Relaxed structures from a DFT study of gaseous Ta(O)H2; name: dihydridooxotantalum

They can include metastable forms and fragments. An ion may have rearranged or come apart. Learned potentials proposed many of the starting structures.

The neutral form of Ta(O)H2 (2 H, 1 O and 1 Ta atoms, doublet), relaxed in ωB97X-D3(BJ):
4
pbc="F F F"
Ta -0.144 0.023 0.383
O 0.4 -1.522 -0.05
H -1.54 0.394 -0.679
H 1.284 1.105 0.346

The cation of Ta(O)H2 (2 H, 1 O and 1 Ta atoms, charge +1, singlet), relaxed in ωB97X-D3(BJ):
4
pbc="F F F"
Ta -0.2 -0.036 0.58
O 0.409 -1.396 -0.151
H -1.331 0.406 -0.656
H 1.122 1.026 0.227

The anion of Ta(O)H2 (2 H, 1 O and 1 Ta atoms, charge -1, singlet), relaxed in ωB97X-D3(BJ):
4
pbc="F F F"
Ta -0.054 0.04 0.04
O 1.135 -0.835 -0.867
H 0.711 1.134 1.34
H -1.792 -0.338 -0.514
